Relaxed structures from a DFT study of an adlayer of N(CH3)2 on Si-terminated NbSi2(10-12)

They can include metastable forms and reference structures, such as a clean host or a free molecule. Learned potentials proposed many of the starting structures, and made any amorphous part.

A slab (C2H6NNb27Si60), relaxed in rev-vdW-DF2 with the first 45 atoms held:
96
Lattice="14.3393 0 0 -4.658 10.7008 0 0 0 25" pbc="T T F"
Si 10.837 1.617 6
Si 6.56 2.243 6.037
Si -0.275 5.184 6
Si 9.787 5.81 6.037
Si 2.952 8.751 6
Si -1.325 9.377 6.037
Si 13.782 0.504 6.487
Si 2.67 4.071 6.487
Si 5.897 7.638 6.487
Nb 8.364 0.541 6.881
Si 4.105 1.081 6.863
Nb 11.592 4.108 6.881
Si 7.332 4.648 6.863
Nb 0.479 7.674 6.881
Si 10.559 8.215 6.863
Nb 0.284 2.986 7.313
Nb 3.511 6.553 7.313
Nb 6.738 10.12 7.313
Nb 1.702 0.082 7.744
Nb 4.929 3.648 7.744
Nb 8.156 7.215 7.744
Si 9.119 3.031 7.763
Si -1.993 6.598 7.763
Si 1.234 10.165 7.763
Si 12.238 1.901 8.138
Si 1.126 5.468 8.138
Si 4.353 9.035 8.138
Si 6.803 2.023 8.588
Si 2.526 2.649 8.626
Si 10.03 5.59 8.588
Si 5.753 6.216 8.626
Si -1.082 9.157 8.588
Si 8.981 9.783 8.626
Si 9.748 0.911 9.076
Si -1.364 4.478 9.076
Si 1.863 8.045 9.076
Nb 4.331 0.947 9.47
Si 0.071 1.487 9.451
Nb 7.558 4.514 9.47
Si 3.298 5.054 9.451
Nb 10.785 8.081 9.47
Si 6.525 8.621 9.451
Nb 10.589 3.393 9.901
Nb -0.523 6.96 9.901
Nb 2.704 10.526 9.901
Nb 12.007 0.496 10.312
Si 5.08 3.419 10.32
Nb 0.892 4.059 10.306
Si 8.31 6.993 10.316
Nb 4.116 7.628 10.312
Si -2.797 10.556 10.316
Si 8.223 2.291 10.709
Si 11.44 5.872 10.72
Si 0.334 9.438 10.713
Si 12.832 3.055 11.152
Si 5.949 5.996 11.211
Si 1.725 6.631 11.179
Si 4.952 10.206 11.192
Si 2.729 2.429 11.252
Si 9.179 9.572 11.26
Si 5.701 1.326 11.712
Si 8.948 4.895 11.729
Si -2.18 8.46 11.703
Nb 0.32 1.377 12.026
Nb 3.538 4.944 12.036
Nb 6.762 8.519 12.029
Si 10.451 1.908 12.207
Si -0.666 5.464 12.193
Si 2.571 9.021 12.212
Nb 3.351 0.201 12.406
Nb 6.562 3.789 12.416
Nb 9.802 7.343 12.393
Si 12.272 0.248 12.946
Nb 7.954 0.852 12.85
Si 1.157 3.805 12.934
Nb 11.205 4.432 12.929
Nb 0.071 8.002 12.859
Si 4.401 7.329 12.953
Si 4.204 2.634 13.209
Si 7.337 6.24 13.183
Si -3.674 9.762 13.207
Si 12.964 2.685 13.533
Si 8.801 3.207 13.587
Si 1.705 6.175 13.579
Si -2.21 6.882 13.604
Si 4.865 9.669 13.581
Si 1.023 10.415 13.598
N 9.937 3.885 14.854
H 9.115 5.842 15.071
H 10.668 1.907 15.204
C 9.512 5.029 15.692
C 10.436 2.822 15.765
H 10.384 5.414 16.244
H 11.348 3.175 16.27
H 8.734 4.715 16.41
H 9.668 2.585 16.521

A slab (C2H6NNb27Si60), relaxed in rev-vdW-DF2 with the first 45 atoms held:
96
Lattice="14.3393 0 0 -4.658 10.7008 0 0 0 25" pbc="T T F"
Si 10.837 1.617 6
Si 6.56 2.243 6.037
Si -0.275 5.184 6
Si 9.787 5.81 6.037
Si 2.952 8.751 6
Si -1.325 9.377 6.037
Si 13.782 0.504 6.487
Si 2.67 4.071 6.487
Si 5.897 7.638 6.487
Nb 8.364 0.541 6.881
Si 4.105 1.081 6.863
Nb 11.592 4.108 6.881
Si 7.332 4.648 6.863
Nb 0.479 7.674 6.881
Si 10.559 8.215 6.863
Nb 0.284 2.986 7.313
Nb 3.511 6.553 7.313
Nb 6.738 10.12 7.313
Nb 1.702 0.082 7.744
Nb 4.929 3.648 7.744
Nb 8.156 7.215 7.744
Si 9.119 3.031 7.763
Si -1.993 6.598 7.763
Si 1.234 10.165 7.763
Si 12.238 1.901 8.138
Si 1.126 5.468 8.138
Si 4.353 9.035 8.138
Si 6.803 2.023 8.588
Si 2.526 2.649 8.626
Si 10.03 5.59 8.588
Si 5.753 6.216 8.626
Si -1.082 9.157 8.588
Si 8.981 9.783 8.626
Si 9.748 0.911 9.076
Si -1.364 4.478 9.076
Si 1.863 8.045 9.076
Nb 4.331 0.947 9.47
Si 0.071 1.487 9.451
Nb 7.558 4.514 9.47
Si 3.298 5.054 9.451
Nb 10.785 8.081 9.47
Si 6.525 8.621 9.451
Nb 10.589 3.393 9.901
Nb -0.523 6.96 9.901
Nb 2.704 10.526 9.901
Nb 12.005 0.493 10.306
Si 5.086 3.421 10.321
Nb 0.9 4.072 10.337
Si 8.307 6.987 10.318
Nb 4.119 7.624 10.305
Si -2.805 10.558 10.321
Si 8.221 2.303 10.711
Si 11.44 5.873 10.711
Si 0.335 9.438 10.72
Si 2.746 2.418 11.227
Si 12.839 3.07 11.19
Si 5.96 5.994 11.25
Si 1.742 6.692 11.182
Si 9.178 9.561 11.246
Si 4.952 10.197 11.169
Si 5.71 1.329 11.7
Si 8.932 4.892 11.713
Si -2.174 8.461 11.704
Nb 0.301 1.364 12.042
Nb 3.543 4.948 12.038
Nb 6.765 8.514 12.033
Si 10.459 1.902 12.209
Si -0.659 5.46 12.217
Si 2.577 9.038 12.199
Nb 3.353 0.201 12.406
Nb 6.582 3.769 12.409
Nb 9.798 7.34 12.398
Si 12.256 0.213 12.941
Nb 7.966 0.886 12.868
Nb 11.189 4.447 12.867
Si 4.415 7.368 12.92
Nb 0.067 8.02 12.918
Si 1.19 3.667 12.961
Si 4.195 2.634 13.21
Si 7.422 6.197 13.213
Si -3.687 9.757 13.203
Si 1.59 5.931 13.464
Si 12.752 2.556 13.58
Si 8.912 3.293 13.606
Si -2.247 6.88 13.579
Si 4.982 9.785 13.564
Si 1.026 10.455 13.596
N 1.088 6.931 14.875
H 2.735 8.28 14.992
H -0.458 5.513 15.285
C 2.052 7.736 15.655
C 0.193 6.218 15.82
H 2.645 7.09 16.326
H 1.495 8.467 16.263
H -0.436 6.949 16.351
H 0.795 5.655 16.555

A slab (C2H6NNb27Si60), relaxed in rev-vdW-DF2 with the first 45 atoms held:
96
Lattice="14.3393 0 0 -4.658 10.7008 0 0 0 25" pbc="T T F"
Si 10.837 1.617 6
Si 6.56 2.243 6.037
Si -0.275 5.184 6
Si 9.787 5.81 6.037
Si 2.952 8.751 6
Si -1.325 9.377 6.037
Si 13.782 0.504 6.487
Si 2.67 4.071 6.487
Si 5.897 7.638 6.487
Nb 8.364 0.541 6.881
Si 4.105 1.081 6.863
Nb 11.592 4.108 6.881
Si 7.332 4.648 6.863
Nb 0.479 7.674 6.881
Si 10.559 8.215 6.863
Nb 0.284 2.986 7.313
Nb 3.511 6.553 7.313
Nb 6.738 10.12 7.313
Nb 1.702 0.082 7.744
Nb 4.929 3.648 7.744
Nb 8.156 7.215 7.744
Si 9.119 3.031 7.763
Si -1.993 6.598 7.763
Si 1.234 10.165 7.763
Si 12.238 1.901 8.138
Si 1.126 5.468 8.138
Si 4.353 9.035 8.138
Si 6.803 2.023 8.588
Si 2.526 2.649 8.626
Si 10.03 5.59 8.588
Si 5.753 6.216 8.626
Si -1.082 9.157 8.588
Si 8.981 9.783 8.626
Si 9.748 0.911 9.076
Si -1.364 4.478 9.076
Si 1.863 8.045 9.076
Nb 4.331 0.947 9.47
Si 0.071 1.487 9.451
Nb 7.558 4.514 9.47
Si 3.298 5.054 9.451
Nb 10.785 8.081 9.47
Si 6.525 8.621 9.451
Nb 10.589 3.393 9.901
Nb -0.523 6.96 9.901
Nb 2.704 10.526 9.901
Nb 12.007 0.502 10.315
Si 5.087 3.426 10.323
Nb 0.893 4.06 10.314
Si 8.314 6.99 10.318
Nb 4.12 7.629 10.309
Si -2.792 10.574 10.322
Si 8.222 2.303 10.708
Si 11.456 5.845 10.736
Si 0.341 9.437 10.716
Si 12.835 3.09 11.19
Si 1.719 6.631 11.18
Si 4.95 10.206 11.184
Si 2.734 2.443 11.264
Si 5.952 5.998 11.253
Si 9.171 9.576 11.261
Si -2.151 8.502 11.644
Si 5.711 1.333 11.71
Si 8.975 4.89 11.72
Nb 0.317 1.386 12.026
Nb 3.544 4.958 12.036
Nb 6.761 8.518 12.036
Si 10.455 1.912 12.215
Si -0.683 5.502 12.197
Si 2.573 9.039 12.22
Nb 3.363 0.22 12.41
Nb 6.605 3.774 12.399
Nb 9.835 7.359 12.376
Nb 7.969 0.893 12.866
Si 1.139 3.826 12.943
Si 4.372 7.369 12.943
Nb 0.072 8.031 12.877
Si 12.274 0.185 12.95
Nb 11.225 4.468 12.982
Si 4.212 2.648 13.214
Si 7.45 6.21 13.186
Si -3.653 9.752 13.201
Si 12.795 2.505 13.554
Si 8.914 3.29 13.625
Si 1.765 6.228 13.577
Si 4.922 9.738 13.579
Si 1.037 10.438 13.606
Si -2.218 6.935 13.707
N 11.75 5.639 14.976
H -0.564 5.034 15.193
H 9.758 6.332 15.27
C -1.463 5.169 15.807
C 10.597 5.929 15.855
H -1.721 4.202 16.27
H 10.261 4.999 16.342
H -1.243 5.903 16.602
H 10.878 6.665 16.63

A slab (C2H6NNb27Si60), relaxed in rev-vdW-DF2 with the first 45 atoms held:
96
Lattice="14.3393 0 0 -4.658 10.7008 0 0 0 25" pbc="T T F"
Si 10.837 1.617 6
Si 6.56 2.243 6.037
Si -0.275 5.184 6
Si 9.787 5.81 6.037
Si 2.952 8.751 6
Si -1.325 9.377 6.037
Si 13.782 0.504 6.487
Si 2.67 4.071 6.487
Si 5.897 7.638 6.487
Nb 8.364 0.541 6.881
Si 4.105 1.081 6.863
Nb 11.592 4.108 6.881
Si 7.332 4.648 6.863
Nb 0.479 7.674 6.881
Si 10.559 8.215 6.863
Nb 0.284 2.986 7.313
Nb 3.511 6.553 7.313
Nb 6.738 10.12 7.313
Nb 1.702 0.082 7.744
Nb 4.929 3.648 7.744
Nb 8.156 7.215 7.744
Si 9.119 3.031 7.763
Si -1.993 6.598 7.763
Si 1.234 10.165 7.763
Si 12.238 1.901 8.138
Si 1.126 5.468 8.138
Si 4.353 9.035 8.138
Si 6.803 2.023 8.588
Si 2.526 2.649 8.626
Si 10.03 5.59 8.588
Si 5.753 6.216 8.626
Si -1.082 9.157 8.588
Si 8.981 9.783 8.626
Si 9.748 0.911 9.076
Si -1.364 4.478 9.076
Si 1.863 8.045 9.076
Nb 4.331 0.947 9.47
Si 0.071 1.487 9.451
Nb 7.558 4.514 9.47
Si 3.298 5.054 9.451
Nb 10.785 8.081 9.47
Si 6.525 8.621 9.451
Nb 10.589 3.393 9.901
Nb -0.523 6.96 9.901
Nb 2.704 10.526 9.901
Nb 12.011 0.489 10.289
Si 5.085 3.426 10.318
Nb 0.895 4.055 10.301
Si 8.325 6.997 10.348
Nb 4.124 7.626 10.309
Si -2.787 10.567 10.322
Si 8.217 2.303 10.706
Si 11.447 5.876 10.709
Si 0.335 9.437 10.707
Si 2.731 2.428 11.247
Si 12.829 3.063 11.165
Si 5.958 5.999 11.24
Si 1.735 6.639 11.176
Si 4.941 10.208 11.18
Si 9.16 9.538 11.295
Si 5.703 1.333 11.711
Si 8.936 4.912 11.705
Si -2.209 8.459 11.772
Nb 0.29 1.398 12.026
Nb 3.544 4.945 12.035
Nb 6.738 8.524 12.026
Si 10.428 1.915 12.199
Si -0.591 5.42 12.152
Si 2.584 9.032 12.215
Nb 3.362 0.203 12.412
Nb 6.582 3.779 12.4
Nb 9.833 7.325 12.514
Si 12.192 0.283 12.884
Nb 7.958 0.894 12.864
Si 1.188 3.78 12.947
Nb 11.192 4.432 12.855
Si 4.387 7.361 12.95
Nb 0.092 8.006 12.85
Si 4.185 2.631 13.217
Si 7.389 6.207 13.218
Si -3.694 9.909 13.209
Si -2.08 6.696 13.527
Si 12.847 2.634 13.577
Si 8.91 3.311 13.607
Si 1.704 6.155 13.576
Si 4.903 9.735 13.578
Si 1.032 10.419 13.589
N 10.097 8.799 14.557
H 7.981 9.069 14.619
H -2.186 8.657 15.164
C 8.834 9.006 15.299
C -3.193 8.648 15.6
H 8.881 9.93 15.906
H 8.677 8.147 15.972
H -3.337 7.701 16.143
H -3.26 9.488 16.314

A slab (C6H18N3Nb27Si60), relaxed in rev-vdW-DF2 with the first 45 atoms held:
114
Lattice="14.3393 0 0 -4.658 10.7008 0 0 0 25" pbc="T T F"
Si 10.837 1.617 6
Si 6.56 2.243 6.037
Si -0.275 5.184 6
Si 9.787 5.81 6.037
Si 2.952 8.751 6
Si -1.325 9.377 6.037
Si 13.782 0.504 6.487
Si 2.67 4.071 6.487
Si 5.897 7.638 6.487
Nb 8.364 0.541 6.881
Si 4.105 1.081 6.863
Nb 11.592 4.108 6.881
Si 7.332 4.648 6.863
Nb 0.479 7.674 6.881
Si 10.559 8.215 6.863
Nb 0.284 2.986 7.313
Nb 3.511 6.553 7.313
Nb 6.738 10.12 7.313
Nb 1.702 0.082 7.744
Nb 4.929 3.648 7.744
Nb 8.156 7.215 7.744
Si 9.119 3.031 7.763
Si -1.993 6.598 7.763
Si 1.234 10.165 7.763
Si 12.238 1.901 8.138
Si 1.126 5.468 8.138
Si 4.353 9.035 8.138
Si 6.803 2.023 8.588
Si 2.526 2.649 8.626
Si 10.03 5.59 8.588
Si 5.753 6.216 8.626
Si -1.082 9.157 8.588
Si 8.981 9.783 8.626
Si 9.748 0.911 9.076
Si -1.364 4.478 9.076
Si 1.863 8.045 9.076
Nb 4.331 0.947 9.47
Si 0.071 1.487 9.451
Nb 7.558 4.514 9.47
Si 3.298 5.054 9.451
Nb 10.785 8.081 9.47
Si 6.525 8.621 9.451
Nb 10.589 3.393 9.901
Nb -0.523 6.96 9.901
Nb 2.704 10.526 9.901
Nb 12.009 0.5 10.303
Si 5.088 3.421 10.307
Nb 0.896 4.067 10.303
Si 8.315 6.987 10.307
Nb 4.124 7.634 10.303
Si -2.797 10.555 10.306
Si 8.218 2.289 10.721
Si 11.445 5.856 10.721
Si 0.333 9.424 10.721
Si 12.828 3.03 11.128
Si 1.716 6.597 11.127
Si 4.943 10.164 11.126
Si 2.713 2.432 11.223
Si 5.94 5.999 11.222
Si 9.167 9.566 11.222
Si 5.701 1.329 11.729
Si 8.929 4.896 11.728
Si -2.183 8.463 11.728
Nb 0.306 1.371 12.025
Nb 3.533 4.938 12.025
Nb 6.76 8.505 12.025
Si 10.42 1.915 12.209
Si -0.691 5.482 12.21
Si 2.536 9.05 12.21
Nb 3.328 0.222 12.4
Nb 6.555 3.789 12.4
Nb 9.782 7.356 12.4
Si 12.301 0.363 12.923
Nb 7.948 0.848 12.903
Si 1.189 3.929 12.924
Nb 11.175 4.414 12.902
Si 4.416 7.497 12.923
Nb 0.063 7.98 12.901
Si 4.121 2.656 13.192
Si 7.348 6.224 13.19
Si -3.764 9.791 13.19
Si -1.136 2.981 13.518
Si 2.092 6.549 13.517
Si 5.319 10.117 13.516
Si 8.806 3.214 13.606
Si -2.307 6.781 13.606
Si 0.921 10.347 13.607
N 6.711 0.352 14.877
N 9.937 3.921 14.875
N -1.174 7.49 14.875
H 5.829 2.272 15.139
H 9.06 5.843 15.132
H -2.051 9.413 15.129
H 10.775 1.98 15.167
H -0.335 5.551 15.166
H 2.897 9.115 15.164
C 6.271 1.467 15.738
C 9.497 5.038 15.734
C -1.613 8.608 15.732
C 10.506 2.869 15.752
C -0.603 6.441 15.751
C 2.626 10.002 15.751
H 11.414 3.256 16.243
H 0.306 6.828 16.239
H 3.533 10.39 16.241
H 7.144 1.873 16.277
H 10.369 5.443 16.275
H -0.74 9.015 16.27
H 5.524 1.12 16.476
H 9.772 2.579 16.527
H 8.747 4.694 16.47
H -1.335 6.151 16.529
H -2.362 8.266 16.47
H 1.894 9.708 16.526

A slab (C6H18N3Nb27Si60), relaxed in rev-vdW-DF2 with the first 45 atoms held:
114
Lattice="14.3393 0 0 -4.658 10.7008 0 0 0 25" pbc="T T F"
Si 10.837 1.617 6
Si 6.56 2.243 6.037
Si -0.275 5.184 6
Si 9.787 5.81 6.037
Si 2.952 8.751 6
Si -1.325 9.377 6.037
Si 13.782 0.504 6.487
Si 2.67 4.071 6.487
Si 5.897 7.638 6.487
Nb 8.364 0.541 6.881
Si 4.105 1.081 6.863
Nb 11.592 4.108 6.881
Si 7.332 4.648 6.863
Nb 0.479 7.674 6.881
Si 10.559 8.215 6.863
Nb 0.284 2.986 7.313
Nb 3.511 6.553 7.313
Nb 6.738 10.12 7.313
Nb 1.702 0.082 7.744
Nb 4.929 3.648 7.744
Nb 8.156 7.215 7.744
Si 9.119 3.031 7.763
Si -1.993 6.598 7.763
Si 1.234 10.165 7.763
Si 12.238 1.901 8.138
Si 1.126 5.468 8.138
Si 4.353 9.035 8.138
Si 6.803 2.023 8.588
Si 2.526 2.649 8.626
Si 10.03 5.59 8.588
Si 5.753 6.216 8.626
Si -1.082 9.157 8.588
Si 8.981 9.783 8.626
Si 9.748 0.911 9.076
Si -1.364 4.478 9.076
Si 1.863 8.045 9.076
Nb 4.331 0.947 9.47
Si 0.071 1.487 9.451
Nb 7.558 4.514 9.47
Si 3.298 5.054 9.451
Nb 10.785 8.081 9.47
Si 6.525 8.621 9.451
Nb 10.589 3.393 9.901
Nb -0.523 6.96 9.901
Nb 2.704 10.526 9.901
Nb 12.007 0.498 10.312
Si 5.098 3.424 10.313
Nb 0.899 4.057 10.288
Si 8.31 6.991 10.308
Nb 4.118 7.626 10.298
Si -2.782 10.559 10.333
Si 8.224 2.289 10.705
Si 11.439 5.858 10.714
Si 0.323 9.443 10.719
Si 1.712 6.605 11.13
Si 12.825 3.061 11.151
Si 5.959 5.996 11.204
Si 9.18 9.575 11.213
Si 4.963 10.201 11.175
Si 2.703 2.414 11.292
Si 8.932 4.906 11.735
Si -2.173 8.48 11.73
Si 5.668 1.326 11.771
Nb 0.294 1.384 12.011
Nb 3.529 4.957 12.023
Nb 6.766 8.511 12.034
Si 2.615 8.982 12.135
Si 10.447 1.898 12.208
Si -0.718 5.475 12.18
Nb 6.569 3.787 12.411
Nb 9.786 7.369 12.395
Nb 3.366 0.199 12.472
Nb 7.952 0.834 12.832
Si 1.09 3.904 12.879
Nb 11.183 4.41 12.901
Si 4.432 7.359 12.933
Nb 0.079 7.971 12.912
Si 12.271 0.249 12.952
Si 4.196 2.764 13.205
Si 7.319 6.226 13.203
Si -3.806 9.804 13.21
Si 12.94 2.659 13.534
Si 1.948 6.362 13.532
Si 1.122 10.272 13.528
Si 8.815 3.198 13.57
Si -2.321 6.782 13.593
Si 4.92 9.716 13.583
N 3.638 1.69 14.582
H 1.524 1.958 14.61
N 9.921 3.872 14.869
N -1.175 7.461 14.861
H 9.085 5.817 15.11
H -1.976 9.416 15.096
H 5.685 1.526 15.203
H 10.666 1.896 15.189
H -0.441 5.482 15.173
C 2.371 1.927 15.3
C 4.676 1.56 15.633
C 9.479 4.995 15.719
C -0.659 6.391 15.749
C -1.575 8.6 15.71
C 10.423 2.8 15.763
H 2.408 2.876 15.87
H 2.205 1.099 16.011
H 4.51 0.64 16.218
H 0.266 6.738 16.239
H 4.625 2.429 16.315
H 11.332 3.15 16.279
H 10.342 5.373 16.293
H -0.69 8.969 16.253
H 8.694 4.666 16.426
H -2.346 8.29 16.441
H 9.654 2.543 16.514
H -1.409 6.149 16.525

A slab (C6H18N3Nb27Si60), relaxed in rev-vdW-DF2 with the first 45 atoms held:
114
Lattice="14.3393 0 0 -4.658 10.7008 0 0 0 25" pbc="T T F"
Si 10.837 1.617 6
Si 6.56 2.243 6.037
Si -0.275 5.184 6
Si 9.787 5.81 6.037
Si 2.952 8.751 6
Si -1.325 9.377 6.037
Si 13.782 0.504 6.487
Si 2.67 4.071 6.487
Si 5.897 7.638 6.487
Nb 8.364 0.541 6.881
Si 4.105 1.081 6.863
Nb 11.592 4.108 6.881
Si 7.332 4.648 6.863
Nb 0.479 7.674 6.881
Si 10.559 8.215 6.863
Nb 0.284 2.986 7.313
Nb 3.511 6.553 7.313
Nb 6.738 10.12 7.313
Nb 1.702 0.082 7.744
Nb 4.929 3.648 7.744
Nb 8.156 7.215 7.744
Si 9.119 3.031 7.763
Si -1.993 6.598 7.763
Si 1.234 10.165 7.763
Si 12.238 1.901 8.138
Si 1.126 5.468 8.138
Si 4.353 9.035 8.138
Si 6.803 2.023 8.588
Si 2.526 2.649 8.626
Si 10.03 5.59 8.588
Si 5.753 6.216 8.626
Si -1.082 9.157 8.588
Si 8.981 9.783 8.626
Si 9.748 0.911 9.076
Si -1.364 4.478 9.076
Si 1.863 8.045 9.076
Nb 4.331 0.947 9.47
Si 0.071 1.487 9.451
Nb 7.558 4.514 9.47
Si 3.298 5.054 9.451
Nb 10.785 8.081 9.47
Si 6.525 8.621 9.451
Nb 10.589 3.393 9.901
Nb -0.523 6.96 9.901
Nb 2.704 10.526 9.901
Nb 12.002 0.499 10.305
Si 5.083 3.417 10.311
Si 8.304 6.986 10.302
Nb 4.113 7.631 10.315
Si -2.804 10.547 10.316
Nb 0.895 4.063 10.355
Si 8.218 2.295 10.713
Si 11.404 5.882 10.72
Si 0.339 9.42 10.738
Si 2.772 2.397 11.123
Si 4.947 10.184 11.14
Si 12.85 3.082 11.18
Si 5.952 6.003 11.202
Si 1.743 6.695 11.213
Si 9.179 9.568 11.235
Si 5.725 1.317 11.709
Si 8.935 4.904 11.729
Si -2.178 8.473 11.704
Nb 0.301 1.349 12.029
Nb 3.54 4.944 12.021
Nb 6.772 8.512 12.017
Si -0.766 5.455 12.119
Si 10.432 1.904 12.187
Si 2.56 9.037 12.239
Nb 3.33 0.221 12.422
Nb 6.551 3.796 12.391
Nb 9.773 7.35 12.375
Si 12.251 0.216 12.934
Nb 7.966 0.862 12.892
Nb 11.175 4.419 12.933
Si 4.437 7.348 12.938
Nb 0.042 7.966 12.922
Si 1.541 3.363 13.087
Si 4.088 2.664 13.187
Si 7.321 6.226 13.193
Si -3.701 9.748 13.207
Si 1.334 5.651 13.344
Si 12.823 2.554 13.535
Si 5.05 9.785 13.513
Si 8.786 3.232 13.58
Si -2.292 6.902 13.569
Si 0.93 10.361 13.611
N 6.683 0.481 14.86
N 9.902 3.918 14.871
N 0.971 6.548 14.864
H 5.768 2.407 14.994
H -0.788 5.367 15.144
H 9.114 5.888 15.073
H 2.887 7.418 15.099
H 10.583 1.927 15.233
H 2.978 9.349 15.329
C 6.188 1.632 15.644
C 9.498 5.074 15.698
C -0.018 5.877 15.737
C 2.101 6.96 15.71
C 10.383 2.855 15.786
C 2.623 10.248 15.835
H 7.034 2.075 16.197
H 10.375 5.45 16.25
H 2.539 6.082 16.221
H 8.141 0.032 16.325
H 11.31 3.184 16.282
H 5.414 1.311 16.365
H 8.714 4.78 16.421
H 0.487 5.121 16.367
H -0.504 6.623 16.387
H 1.752 7.669 16.475
H 9.618 2.647 16.558
H 1.881 9.97 16.607

A slab (C10H30N5Nb27Si60), relaxed in rev-vdW-DF2 with the first 45 atoms held:
132
Lattice="14.3393 0 0 -4.658 10.7008 0 0 0 25" pbc="T T F"
Si 10.837 1.617 6
Si 6.56 2.243 6.037
Si -0.275 5.184 6
Si 9.787 5.81 6.037
Si 2.952 8.751 6
Si -1.325 9.377 6.037
Si 13.782 0.504 6.487
Si 2.67 4.071 6.487
Si 5.897 7.638 6.487
Nb 8.364 0.541 6.881
Si 4.105 1.081 6.863
Nb 11.592 4.108 6.881
Si 7.332 4.648 6.863
Nb 0.479 7.674 6.881
Si 10.559 8.215 6.863
Nb 0.284 2.986 7.313
Nb 3.511 6.553 7.313
Nb 6.738 10.12 7.313
Nb 1.702 0.082 7.744
Nb 4.929 3.648 7.744
Nb 8.156 7.215 7.744
Si 9.119 3.031 7.763
Si -1.993 6.598 7.763
Si 1.234 10.165 7.763
Si 12.238 1.901 8.138
Si 1.126 5.468 8.138
Si 4.353 9.035 8.138
Si 6.803 2.023 8.588
Si 2.526 2.649 8.626
Si 10.03 5.59 8.588
Si 5.753 6.216 8.626
Si -1.082 9.157 8.588
Si 8.981 9.783 8.626
Si 9.748 0.911 9.076
Si -1.364 4.478 9.076
Si 1.863 8.045 9.076
Nb 4.331 0.947 9.47
Si 0.071 1.487 9.451
Nb 7.558 4.514 9.47
Si 3.298 5.054 9.451
Nb 10.785 8.081 9.47
Si 6.525 8.621 9.451
Nb 10.589 3.393 9.901
Nb -0.523 6.96 9.901
Nb 2.704 10.526 9.901
Nb 12.002 0.497 10.298
Si 5.087 3.417 10.296
Nb 0.89 4.059 10.302
Si 8.319 7.007 10.307
Nb 4.115 7.631 10.297
Si -2.786 10.576 10.303
Si 8.224 2.284 10.717
Si 11.45 5.852 10.716
Si 0.335 9.419 10.711
Si 12.824 3.051 11.139
Si 1.723 6.615 11.148
Si 4.947 10.181 11.129
Si 2.735 2.442 11.216
Si 5.928 6.015 11.27
Si 9.169 9.601 11.287
Si 5.71 1.326 11.734
Si -2.157 8.449 11.741
Si 8.944 4.889 11.757
Nb 0.332 1.401 11.984
Nb 3.553 4.933 12.021
Nb 6.785 8.531 11.991
Si 10.42 1.891 12.178
Si -0.691 5.454 12.178
Si 2.535 9.02 12.178
Nb 3.35 0.218 12.369
Nb 6.561 3.761 12.355
Nb 9.796 7.345 12.364
Si 12.256 0.28 12.925
Nb 7.959 0.821 12.896
Si 1.148 3.812 12.928
Nb 11.19 4.389 12.898
Si 4.366 7.402 12.917
Nb 0.082 7.944 12.898
Si 4.123 2.648 13.191
Si 7.311 6.31 13.29
Si -3.718 9.866 13.29
Si 12.981 2.666 13.519
Si 1.82 6.176 13.528
Si 5.078 9.795 13.507
Si 8.814 3.189 13.585
Si -2.307 6.776 13.599
Si 0.934 10.32 13.57
N 6.697 0.284 14.881
N 9.972 3.842 14.876
N -1.113 7.385 14.882
H 6.52 4.14 15.018
N 6.765 6.226 14.968
N -4.055 10.02 15.006
H 10.657 1.836 15.146
H -0.502 5.349 15.122
H 1.54 1.202 15.155
H 5.733 2.152 15.15
H 9.228 5.809 15.185
H 9.288 8.181 15.202
H 2.822 9.02 15.167
H -1.74 9.385 15.234
H 6.918 8.299 15.281
C 6.206 5.039 15.577
H 5.096 5.059 15.584
C 0.905 0.529 15.749
C 6.237 1.383 15.746
C 10.469 2.743 15.736
C -0.643 6.258 15.722
C 9.647 4.978 15.758
C 6.525 7.403 15.777
C -1.375 8.518 15.788
C 9.506 9.087 15.788
C 2.583 9.918 15.753
H 5.438 7.56 15.942
H -0.023 1.078 16.017
H 8.543 9.541 16.097
H 11.409 3.056 16.221
H 0.317 6.53 16.192
H 3.502 10.278 16.246
H 7.103 1.837 16.259
H 10.572 5.321 16.254
H -0.433 8.789 16.294
H 5.525 1.01 16.507
H 9.723 2.506 16.519
H 8.923 4.675 16.538
H -1.383 6.045 16.517
H 1.843 9.647 16.529
H 6.558 4.926 16.622
H -2.116 8.238 16.561
H 1.433 0.284 16.692
H 10.041 8.79 16.713
H 7.006 7.302 16.771
